Relaxed structures: SrGaN

A uniaxial stress strained SrGaN along [100]. Positive strain is tensile. Indices refer to the conventional cell of the ordered crystal (P4/nmm). The atoms and the rest of the lattice relaxed, so that the only stress is the imposed one.

SrGaN (P4/nmm), relaxed in rev-vdW-DF2 (VASP):
{"group": "P4/nmm", "origin": 2, "cell": {"a": 3.806, "c": 7.746}, "sites": [["Ga", "2c", 0.25, 0.25, 0.4197], ["N", "2c", 0.25, 0.25, 0.1797], ["Sr", "2c", 0.25, 0.25, 0.8435]]}

SrGaN (P4/nmm), relaxed in r2SCAN+D3(BJ) (our DFT code):
{"group": "P4/nmm", "origin": 2, "cell": {"a": 3.78, "c": 7.715}, "sites": [["Ga", "2c", 0.25, 0.25, 0.4199], ["N", "2c", 0.25, 0.25, 0.1816], ["Sr", "2c", 0.25, 0.25, 0.8434]]}

SrGaN (P4/nmm), relaxed in mBEEF (VASP):
{"group": "P4/nmm", "origin": 2, "cell": {"a": 3.845, "c": 7.791}, "sites": [["Ga", "2c", 0.25, 0.25, 0.4159], ["N", "2c", 0.25, 0.25, 0.1796], ["Sr", "2c", 0.25, 0.25, 0.8421]]}

SrGaN (P4/nmm), relaxed in HSE06 (our DFT code):
{"group": "P4/nmm", "origin": 2, "cell": {"a": 3.799, "c": 7.788}, "sites": [["Ga", "2c", 0.25, 0.25, 0.4161], ["N", "2c", 0.25, 0.25, 0.1805], ["Sr", "2c", 0.25, 0.25, 0.845]]}

SrGaN (P4/nmm), relaxed in optB88-vdW (CP2K):
{"group": "P4/nmm", "origin": 2, "cell": {"a": 3.846, "c": 7.8}, "sites": [["Ga", "2c", 0.25, 0.25, 0.4193], ["N", "2c", 0.25, 0.25, 0.1786], ["Sr", "2c", 0.25, 0.25, 0.8435]]}

SrGaN (P4/nmm), -1% uniaxial strain along [100], relaxed in r2SCAN (our DFT code):
{"group": "Pmmn", "origin": 2, "cell": {"a": 3.769, "b": 3.818, "c": 7.751}, "sites": [["Ga", "2b", 0.25, 0.75, 0.5808], ["N", "2b", 0.25, 0.75, 0.8182], ["Sr", "2b", 0.25, 0.75, 0.1567]]}

SrGaN (P4/nmm), -1% uniaxial strain along [100], relaxed in PBEsol (our DFT code):
{"group": "Pmmn", "origin": 2, "cell": {"a": 3.724, "b": 3.776, "c": 7.704}, "sites": [["Ga", "2b", 0.25, 0.75, 0.5799], ["N", "2b", 0.25, 0.75, 0.8196], ["Sr", "2b", 0.25, 0.75, 0.1564]]}

SrGaN (P4/nmm), -1% uniaxial strain along [100], relaxed in rev-vdW-DF2 (VASP):
{"group": "Pmmn", "origin": 2, "cell": {"a": 3.767, "b": 3.818, "c": 7.753}, "sites": [["Ga", "2b", 0.25, 0.75, 0.5801], ["N", "2b", 0.25, 0.75, 0.82], ["Sr", "2b", 0.25, 0.75, 0.1564]]}

SrGaN (P4/nmm), -1% uniaxial strain along [100], relaxed in r2SCAN+D3(BJ) (our DFT code):
{"group": "Pmmn", "origin": 2, "cell": {"a": 3.742, "b": 3.794, "c": 7.723}, "sites": [["Ga", "2b", 0.25, 0.75, 0.5799], ["N", "2b", 0.25, 0.75, 0.818], ["Sr", "2b", 0.25, 0.75, 0.1565]]}

SrGaN (P4/nmm), -1% uniaxial strain along [100], relaxed in mBEEF (VASP):
{"group": "Pmmn", "origin": 2, "cell": {"a": 3.805, "b": 3.853, "c": 7.805}, "sites": [["Ga", "2b", 0.25, 0.75, 0.584], ["N", "2b", 0.25, 0.75, 0.8199], ["Sr", "2b", 0.25, 0.75, 0.158]]}

SrGaN (P4/nmm), -1% uniaxial strain along [100], relaxed in HSE06 (our DFT code):
{"group": "Pmmn", "origin": 2, "cell": {"a": 3.761, "b": 3.806, "c": 7.799}, "sites": [["Ga", "2b", 0.25, 0.75, 0.5837], ["N", "2b", 0.25, 0.75, 0.819], ["Sr", "2b", 0.25, 0.75, 0.155]]}

SrGaN (P4/nmm), -1% uniaxial strain along [100], relaxed in optB88-vdW (CP2K):
{"group": "Pmmn", "origin": 2, "cell": {"a": 3.808, "b": 3.856, "c": 7.81}, "sites": [["Ga", "2b", 0.25, 0.75, 0.5806], ["N", "2b", 0.25, 0.75, 0.821], ["Sr", "2b", 0.25, 0.75, 0.1565]]}

SrGaN (P4/nmm), -2% uniaxial strain along [100], relaxed in r2SCAN (our DFT code):
{"group": "Pmmn", "origin": 2, "cell": {"a": 3.73, "b": 3.83, "c": 7.758}, "sites": [["Ga", "2b", 0.25, 0.75, 0.5806], ["N", "2b", 0.25, 0.75, 0.8179], ["Sr", "2b", 0.25, 0.75, 0.1566]]}

SrGaN (P4/nmm), -2% uniaxial strain along [100], relaxed in PBEsol (our DFT code):
{"group": "Pmmn", "origin": 2, "cell": {"a": 3.686, "b": 3.79, "c": 7.712}, "sites": [["Ga", "2b", 0.25, 0.75, 0.5797], ["N", "2b", 0.25, 0.75, 0.8193], ["Sr", "2b", 0.25, 0.75, 0.1564]]}

SrGaN (P4/nmm), -2% uniaxial strain along [100], relaxed in rev-vdW-DF2 (VASP):
{"group": "Pmmn", "origin": 2, "cell": {"a": 3.729, "b": 3.831, "c": 7.76}, "sites": [["Ga", "2b", 0.25, 0.75, 0.5799], ["N", "2b", 0.25, 0.75, 0.8196], ["Sr", "2b", 0.25, 0.75, 0.1564]]}

SrGaN (P4/nmm), -2% uniaxial strain along [100], relaxed in r2SCAN+D3(BJ) (our DFT code):
{"group": "Pmmn", "origin": 2, "cell": {"a": 3.704, "b": 3.808, "c": 7.73}, "sites": [["Ga", "2b", 0.25, 0.75, 0.5797], ["N", "2b", 0.25, 0.75, 0.8177], ["Sr", "2b", 0.25, 0.75, 0.1565]]}

SrGaN (P4/nmm), -3% uniaxial strain along [100], relaxed in r2SCAN (our DFT code):
{"group": "Pmmn", "origin": 2, "cell": {"a": 3.692, "b": 3.842, "c": 7.766}, "sites": [["Ga", "2b", 0.25, 0.75, 0.5805], ["N", "2b", 0.25, 0.75, 0.8176], ["Sr", "2b", 0.25, 0.75, 0.1566]]}

SrGaN (P4/nmm), -3% uniaxial strain along [100], relaxed in PBEsol (our DFT code):
{"group": "Pmmn", "origin": 2, "cell": {"a": 3.649, "b": 3.804, "c": 7.72}, "sites": [["Ga", "2b", 0.25, 0.75, 0.5796], ["N", "2b", 0.25, 0.75, 0.8189], ["Sr", "2b", 0.25, 0.75, 0.1564]]}

SrGaN (P4/nmm), -3% uniaxial strain along [100], relaxed in rev-vdW-DF2 (VASP):
{"group": "Pmmn", "origin": 2, "cell": {"a": 3.691, "b": 3.843, "c": 7.766}, "sites": [["Ga", "2b", 0.25, 0.75, 0.5797], ["N", "2b", 0.25, 0.75, 0.8193], ["Sr", "2b", 0.25, 0.75, 0.1564]]}

SrGaN (P4/nmm), -3% uniaxial strain along [100], relaxed in r2SCAN+D3(BJ) (our DFT code):
{"group": "Pmmn", "origin": 2, "cell": {"a": 3.667, "b": 3.821, "c": 7.738}, "sites": [["Ga", "2b", 0.25, 0.75, 0.5797], ["N", "2b", 0.25, 0.75, 0.8174], ["Sr", "2b", 0.25, 0.75, 0.1564]]}

SrGaN (P4/nmm), -3% uniaxial strain along [100], relaxed in mBEEF (VASP):
{"group": "Pmmn", "origin": 2, "cell": {"a": 3.728, "b": 3.865, "c": 7.83}, "sites": [["Ga", "2b", 0.25, 0.75, 0.5838], ["N", "2b", 0.25, 0.75, 0.8191], ["Sr", "2b", 0.25, 0.75, 0.1579]]}

SrGaN (P4/nmm), -3% uniaxial strain along [100], relaxed in HSE06 (our DFT code):
{"group": "Pmmn", "origin": 2, "cell": {"a": 3.685, "b": 3.822, "c": 7.819}, "sites": [["Ga", "2b", 0.25, 0.75, 0.5831], ["N", "2b", 0.25, 0.75, 0.818], ["Sr", "2b", 0.25, 0.75, 0.1549]]}

SrGaN (P4/nmm), -3% uniaxial strain along [100], relaxed in optB88-vdW (CP2K):
{"group": "Pmmn", "origin": 2, "cell": {"a": 3.731, "b": 3.878, "c": 7.825}, "sites": [["Ga", "2b", 0.25, 0.75, 0.5803], ["N", "2b", 0.25, 0.75, 0.8204], ["Sr", "2b", 0.25, 0.75, 0.1564]]}

SrGaN (P4/nmm), -3% uniaxial strain along [100], other dimensions held, relaxed in r2SCAN (our DFT code):
{"group": "Pmmn", "origin": 2, "cell": {"a": 3.692, "b": 3.807, "c": 7.743}, "sites": [["Ga", "2b", 0.25, 0.75, 0.5797], ["N", "2b", 0.25, 0.75, 0.8173], ["Sr", "2b", 0.25, 0.75, 0.1565]]}

SrGaN (P4/nmm), -3% uniaxial strain along [100], other dimensions held, relaxed in PBEsol (our DFT code):
{"group": "Pmmn", "origin": 2, "cell": {"a": 3.649, "b": 3.762, "c": 7.697}, "sites": [["Ga", "2b", 0.25, 0.75, 0.5787], ["N", "2b", 0.25, 0.75, 0.8186], ["Sr", "2b", 0.25, 0.75, 0.1563]]}

SrGaN (P4/nmm), -3% uniaxial strain along [100], other dimensions held, relaxed in rev-vdW-DF2 (VASP):
{"group": "Pmmn", "origin": 2, "cell": {"a": 3.691, "b": 3.806, "c": 7.746}, "sites": [["Ga", "2b", 0.25, 0.75, 0.5789], ["N", "2b", 0.25, 0.75, 0.8189], ["Sr", "2b", 0.25, 0.75, 0.1564]]}

SrGaN (P4/nmm), -3% uniaxial strain along [100], other dimensions held, relaxed in r2SCAN+D3(BJ) (our DFT code):
{"group": "Pmmn", "origin": 2, "cell": {"a": 3.667, "b": 3.78, "c": 7.716}, "sites": [["Ga", "2b", 0.25, 0.75, 0.5788], ["N", "2b", 0.25, 0.75, 0.817], ["Sr", "2b", 0.25, 0.75, 0.1563]]}

SrGaN (P4/nmm), -3% uniaxial strain along [100], other dimensions held, relaxed in mBEEF (VASP):
{"group": "Pmmn", "origin": 2, "cell": {"a": 3.728, "b": 3.843, "c": 7.79}, "sites": [["Ga", "2b", 0.25, 0.75, 0.5835], ["N", "2b", 0.25, 0.75, 0.8196], ["Sr", "2b", 0.25, 0.75, 0.1579]]}

SrGaN (P4/nmm), -3% uniaxial strain along [100], other dimensions held, relaxed in HSE06 (our DFT code):
{"group": "Pmmn", "origin": 2, "cell": {"a": 3.685, "b": 3.799, "c": 7.787}, "sites": [["Ga", "2b", 0.25, 0.75, 0.5825], ["N", "2b", 0.25, 0.75, 0.8181], ["Sr", "2b", 0.25, 0.75, 0.1549]]}

SrGaN (P4/nmm), -3% uniaxial strain along [100], other dimensions held, relaxed in optB88-vdW (CP2K):
{"group": "Pmmn", "origin": 2, "cell": {"a": 3.731, "b": 3.847, "c": 7.801}, "sites": [["Ga", "2b", 0.25, 0.75, 0.5797], ["N", "2b", 0.25, 0.75, 0.8203], ["Sr", "2b", 0.25, 0.75, 0.1565]]}
